Relaxed structures from a DFT study of the etch step (*Ge)2(*SiH)GeF + HF(g) → (*Ge)(*SiH)GeF2 + *GeH (HF breaking the Ge-Ge back bond) on Si0.5Ge0.5(100)-(2×1), with one H on each dimer atom

They can include metastable forms and reference structures, such as a clean host or a free molecule. Learned potentials proposed many of the starting structures, and made any amorphous part.

A slab (F2Ge28H24Si28), relaxed in r2SCAN+rVV10 with the first 32 atoms held:
82
Lattice="11.0667 0 0 0 11.0667 0 0 0 25" pbc="T T F"
H 3.598 0.842 6.015
H 9.121 0.841 6.005
H 4.704 1.916 6.021
H 10.257 1.954 6.036
H 0.807 3.582 6.037
H 6.372 3.599 6.016
H 1.93 4.685 6.029
H 7.483 4.721 6.046
H 9.133 6.326 6.044
H 3.584 6.371 6
H 4.724 7.489 6.036
H 10.237 7.505 6.044
H 0.831 9.102 6.049
H 6.342 9.119 6.042
H 1.928 10.234 6.016
H 7.467 10.225 6.018
Ge 2.767 0 6.959
Ge 8.3 0 6.959
Si 0 2.767 6.959
Ge 5.533 2.767 6.959
Ge 2.767 5.533 6.959
Si 8.3 5.533 6.959
Si 0 8.3 6.959
Si 5.533 8.3 6.959
Si 1.383 1.383 8.343
Ge 6.917 1.383 8.343
Si 4.15 4.15 8.343
Ge 9.683 4.15 8.343
Si 1.383 6.917 8.343
Si 6.917 6.917 8.343
Ge 4.15 9.683 8.343
Ge 9.683 9.683 8.343
Si 2.729 2.805 9.674
Si 0.051 5.51 9.703
Ge 5.53 5.535 9.722
Ge 2.752 8.28 9.743
Si 8.258 8.303 9.683
Si 5.549 11.048 9.716
Ge 11.065 0.045 9.761
Ge 8.333 2.741 9.787
Ge 4.117 1.382 10.992
Ge 9.667 6.905 10.98
Si 1.371 4.123 11.131
Si 6.933 4.165 11.059
Si 1.397 9.705 11.06
Si 9.717 1.4 11.229
Ge 4.16 6.92 11.224
Ge 6.906 9.663 11.164
Si 8.275 5.554 12.349
Ge 5.536 2.78 12.372
Ge 11.054 8.323 12.362
Si 2.76 11.064 12.368
Si 0.049 2.756 12.578
Ge 2.724 5.489 12.615
Si 5.533 8.313 12.64
Ge 8.351 11.044 12.627
Si 1.451 1.285 13.848
Ge 9.667 4.258 13.82
Si 6.987 6.851 13.842
Si 4.073 9.774 13.839
Ge 6.814 1.39 13.926
Ge 1.282 6.982 13.926
Si 9.788 9.604 13.916
Ge 4.21 4.07 13.954
Ge 7.754 3.351 15.028
Si 4.974 0.452 15.126
Si 6.035 5.106 15.111
Si 10.521 6.054 15.144
Ge 8.798 7.784 15.123
Ge 2.26 8.868 15.122
Si 0.508 10.584 15.092
Ge 3.246 2.18 15.169
F 10.828 2.642 16.415
H 5.347 0.032 16.507
H 5.753 5.467 16.53
H 10.856 5.647 16.536
H 8.368 8.156 16.549
H 0.168 10.957 16.491
H 2.834 2.529 16.603
H 9.915 2.742 16.65
H 2.669 8.518 16.561
F 8.332 2.972 16.704

A slab (F2Ge28H24Si28), relaxed in r2SCAN+rVV10 with the first 32 atoms held:
82
Lattice="11.0667 0 0 0 11.0667 0 0 0 25" pbc="T T F"
H 3.598 0.842 6.015
H 9.121 0.841 6.005
H 4.704 1.916 6.021
H 10.257 1.954 6.036
H 0.807 3.582 6.037
H 6.372 3.599 6.016
H 1.93 4.685 6.029
H 7.483 4.721 6.046
H 9.133 6.326 6.044
H 3.584 6.371 6
H 4.724 7.489 6.036
H 10.237 7.505 6.044
H 0.831 9.102 6.049
H 6.342 9.119 6.042
H 1.928 10.234 6.016
H 7.467 10.225 6.018
Ge 2.767 0 6.959
Ge 8.3 0 6.959
Si 0 2.767 6.959
Ge 5.533 2.767 6.959
Ge 2.767 5.533 6.959
Si 8.3 5.533 6.959
Si 0 8.3 6.959
Si 5.533 8.3 6.959
Si 1.383 1.383 8.343
Ge 6.917 1.383 8.343
Si 4.15 4.15 8.343
Ge 9.683 4.15 8.343
Si 1.383 6.917 8.343
Si 6.917 6.917 8.343
Ge 4.15 9.683 8.343
Ge 9.683 9.683 8.343
Si 2.727 2.806 9.673
Si 0.051 5.511 9.702
Ge 5.533 5.534 9.724
Ge 2.753 8.278 9.743
Si 8.259 8.301 9.686
Si 5.55 11.049 9.713
Ge 11.064 0.046 9.76
Ge 8.332 2.741 9.788
Ge 4.118 1.383 10.986
Ge 9.667 6.899 10.985
Si 1.371 4.128 11.13
Si 6.933 4.162 11.065
Si 1.395 9.703 11.056
Si 9.714 1.4 11.23
Ge 4.161 6.919 11.225
Ge 6.905 9.665 11.162
Ge 5.528 2.779 12.374
Si 8.278 5.547 12.361
Ge 11.052 8.326 12.361
Si 2.767 11.059 12.357
Si 0.052 2.757 12.574
Ge 2.724 5.49 12.618
Si 5.534 8.316 12.636
Ge 8.343 11.05 12.629
Si 1.467 1.289 13.83
Ge 9.677 4.255 13.844
Si 6.985 6.854 13.839
Si 4.081 9.783 13.836
Ge 6.808 1.397 13.93
Ge 1.286 6.992 13.926
Si 9.783 9.608 13.912
Ge 4.207 4.07 13.961
Ge 7.745 3.359 15.033
Si 4.98 0.448 15.142
Si 6.03 5.115 15.106
Si 10.527 6.07 15.147
Ge 8.792 7.79 15.124
Ge 2.266 8.88 15.121
Si 0.509 10.594 15.073
Ge 3.255 2.174 15.177
H 5.76 5.486 16.522
H 10.868 5.662 16.539
H 0.162 11.003 16.465
H 5.346 11.057 16.508
H 2.812 2.522 16.601
H 8.365 8.161 16.551
H 2.665 8.535 16.564
F 8.139 2.975 16.758
H 6.667 2.73 17.396
F 5.728 2.644 17.459

A slab (F2Ge28H24Si28), relaxed in r2SCAN+rVV10 with the first 32 atoms held:
82
Lattice="11.0667 0 0 0 11.0667 0 0 0 25" pbc="T T F"
H 3.598 0.842 6.015
H 9.121 0.841 6.005
H 4.704 1.916 6.021
H 10.257 1.954 6.036
H 0.807 3.582 6.037
H 6.372 3.599 6.016
H 1.93 4.685 6.029
H 7.483 4.721 6.046
H 9.133 6.326 6.044
H 3.584 6.371 6
H 4.724 7.489 6.036
H 10.237 7.505 6.044
H 0.831 9.102 6.049
H 6.342 9.119 6.042
H 1.928 10.234 6.016
H 7.467 10.225 6.018
Ge 2.767 0 6.959
Ge 8.3 0 6.959
Si 0 2.767 6.959
Ge 5.533 2.767 6.959
Ge 2.767 5.533 6.959
Si 8.3 5.533 6.959
Si 0 8.3 6.959
Si 5.533 8.3 6.959
Si 1.383 1.383 8.343
Ge 6.917 1.383 8.343
Si 4.15 4.15 8.343
Ge 9.683 4.15 8.343
Si 1.383 6.917 8.343
Si 6.917 6.917 8.343
Ge 4.15 9.683 8.343
Ge 9.683 9.683 8.343
Si 2.726 2.807 9.671
Si 0.049 5.512 9.704
Ge 5.532 5.536 9.721
Ge 2.752 8.279 9.743
Si 8.26 8.299 9.686
Si 5.552 11.046 9.715
Ge 11.065 0.045 9.76
Ge 8.333 2.741 9.787
Ge 4.115 1.382 10.981
Ge 9.668 6.903 10.991
Si 1.371 4.127 11.13
Si 6.934 4.166 11.058
Si 1.393 9.701 11.06
Si 9.714 1.396 11.229
Ge 4.162 6.922 11.224
Ge 6.911 9.662 11.165
Ge 5.529 2.781 12.357
Si 8.276 5.547 12.362
Ge 11.044 8.334 12.373
Si 2.768 11.057 12.357
Si 0.05 2.756 12.573
Ge 2.722 5.496 12.615
Si 5.539 8.311 12.641
Ge 8.35 11.044 12.632
Si 1.459 1.281 13.828
Ge 9.672 4.252 13.84
Si 4.08 9.776 13.838
Ge 6.806 1.396 13.902
Ge 4.214 4.075 13.945
Si 6.993 6.852 13.852
Ge 1.283 6.991 13.927
Si 9.782 9.615 13.937
Ge 7.746 3.337 15.027
Si 4.986 0.453 15.12
Si 6.036 5.103 15.113
Si 10.524 6.065 15.148
Ge 8.795 7.794 15.141
Ge 2.268 8.876 15.123
Si 0.516 10.592 15.092
Ge 3.256 2.177 15.15
H 5.355 0.044 16.504
F 8.493 0.305 16.489
H 5.742 5.46 16.53
H 10.87 5.648 16.536
H 0.209 11.002 16.489
H 2.83 2.526 16.584
H 8.365 8.153 16.567
H 2.676 8.528 16.563
H 8.422 1.225 16.698
F 8.217 2.825 16.7

A slab (F2Ge28H24Si28), relaxed in r2SCAN+rVV10 with the first 32 atoms held:
82
Lattice="11.0667 0 0 0 11.0667 0 0 0 25" pbc="T T F"
H 3.598 0.842 6.015
H 9.121 0.841 6.005
H 4.704 1.916 6.021
H 10.257 1.954 6.036
H 0.807 3.582 6.037
H 6.372 3.599 6.016
H 1.93 4.685 6.029
H 7.483 4.721 6.046
H 9.133 6.326 6.044
H 3.584 6.371 6
H 4.724 7.489 6.036
H 10.237 7.505 6.044
H 0.831 9.102 6.049
H 6.342 9.119 6.042
H 1.928 10.234 6.016
H 7.467 10.225 6.018
Ge 2.767 0 6.959
Ge 8.3 0 6.959
Si 0 2.767 6.959
Ge 5.533 2.767 6.959
Ge 2.767 5.533 6.959
Si 8.3 5.533 6.959
Si 0 8.3 6.959
Si 5.533 8.3 6.959
Si 1.383 1.383 8.343
Ge 6.917 1.383 8.343
Si 4.15 4.15 8.343
Ge 9.683 4.15 8.343
Si 1.383 6.917 8.343
Si 6.917 6.917 8.343
Ge 4.15 9.683 8.343
Ge 9.683 9.683 8.343
Si 2.714 2.81 9.683
Si 0.043 5.511 9.711
Ge 5.542 5.534 9.724
Ge 2.757 8.278 9.74
Si 8.268 8.275 9.679
Si 5.544 11.054 9.707
Ge 11.065 0.057 9.757
Ge 8.335 2.745 9.788
Ge 4.123 1.4 10.989
Ge 9.659 6.883 11.018
Si 1.401 9.715 11.042
Si 6.956 4.179 11.071
Ge 6.899 9.633 11.112
Si 9.71 1.402 11.233
Si 1.341 4.123 11.155
Ge 4.166 6.915 11.22
Ge -0.001 8.337 12.343
Si 2.766 0.006 12.351
Ge 5.556 2.797 12.362
Si 8.271 5.538 12.432
Si 0.007 2.761 12.635
Ge 2.728 5.488 12.605
Si 5.534 8.328 12.623
Ge 8.345 10.985 12.55
Si 1.466 1.291 13.837
Ge 6.79 1.297 13.801
Si 4.077 9.79 13.828
Ge 4.222 4.067 13.941
Si 6.983 6.904 13.866
Ge 1.318 7.019 13.891
Si 9.79 9.614 13.888
Ge 9.664 4.294 13.973
H 7.746 2.18 14.612
Si 5.003 0.442 15.114
Ge 8.824 7.826 15.143
Ge 2.275 8.889 15.11
Si 0.509 10.594 15.068
Ge 3.275 2.171 15.159
Si 5.873 5.281 15.166
Si 10.601 6.146 15.164
Ge 7.894 4.049 15.735
H 5.403 0.025 16.486
H 5.376 5.813 16.467
H 11.036 5.791 16.539
H 2.673 8.529 16.548
H 0.154 10.994 16.46
H 2.86 2.524 16.593
H 8.407 8.239 16.557
F 7.765 2.707 16.843
F 8.496 5.215 16.926

A slab (F2Ge28H24Si28), relaxed in r2SCAN+rVV10 with the first 32 atoms held:
82
Lattice="11.0667 0 0 0 11.0667 0 0 0 25" pbc="T T F"
H 3.598 0.842 6.015
H 9.121 0.841 6.006
H 4.704 1.916 6.021
H 10.257 1.954 6.036
H 0.807 3.582 6.037
H 6.372 3.599 6.017
H 1.93 4.685 6.029
H 7.483 4.721 6.046
H 9.133 6.326 6.044
H 3.584 6.371 6
H 4.724 7.488 6.036
H 10.237 7.505 6.044
H 0.831 9.102 6.049
H 6.342 9.119 6.042
H 1.928 10.234 6.017
H 7.467 10.225 6.018
Ge 2.767 0 6.959
Ge 8.3 0 6.959
Si 0 2.767 6.959
Ge 5.533 2.767 6.959
Ge 2.767 5.533 6.959
Si 8.3 5.533 6.959
Si 0 8.3 6.959
Si 5.533 8.3 6.959
Si 1.383 1.383 8.343
Ge 6.917 1.383 8.343
Si 4.15 4.15 8.343
Ge 9.683 4.15 8.343
Si 1.383 6.917 8.343
Si 6.917 6.917 8.343
Ge 4.15 9.683 8.343
Ge 9.683 9.683 8.343
Si 2.752 2.796 9.663
Si 0.041 5.518 9.695
Ge 5.532 5.528 9.724
Ge 2.753 8.277 9.741
Si 8.254 8.311 9.698
Si 5.551 11.054 9.722
Ge 11.055 0.044 9.759
Ge 8.329 2.738 9.788
Ge 4.135 1.389 11.014
Ge 9.649 6.893 10.994
Si 1.385 9.698 11.046
Si 1.399 4.134 11.075
Si 6.92 4.144 11.068
Si 9.715 1.407 11.233
Ge 4.167 6.921 11.22
Ge 6.91 9.692 11.191
Si 2.761 11.044 12.344
Ge 5.54 2.788 12.431
Si 8.26 5.518 12.362
Ge 11.035 8.329 12.358
Si 0.109 2.766 12.5
Ge 2.701 5.501 12.588
Si 5.541 8.308 12.639
Ge 8.347 0.023 12.69
Ge 9.757 4.259 13.739
Si 1.453 1.278 13.801
Si 6.99 6.834 13.847
Si 4.049 9.746 13.82
Ge 1.262 6.984 13.916
Si 9.775 9.597 13.931
Ge 6.771 1.407 14.038
Ge 4.145 4.084 13.954
H 8.904 3.251 14.523
Si 4.907 0.399 15.139
Si 10.53 6.026 15.142
Ge 8.803 7.758 15.136
Ge 2.245 8.86 15.113
Si 0.505 10.591 15.069
Ge 3.214 2.16 15.165
Si 5.844 5.259 15.166
Ge 7.008 3.203 15.757
H 10.883 5.596 16.522
H 5.372 5.82 16.464
H 0.172 11.014 16.459
H 5.235 11.006 16.514
H 2.754 2.508 16.583
H 8.373 8.12 16.563
H 2.656 8.517 16.552
F 8.38 3.329 16.827
F 5.838 2.628 16.953
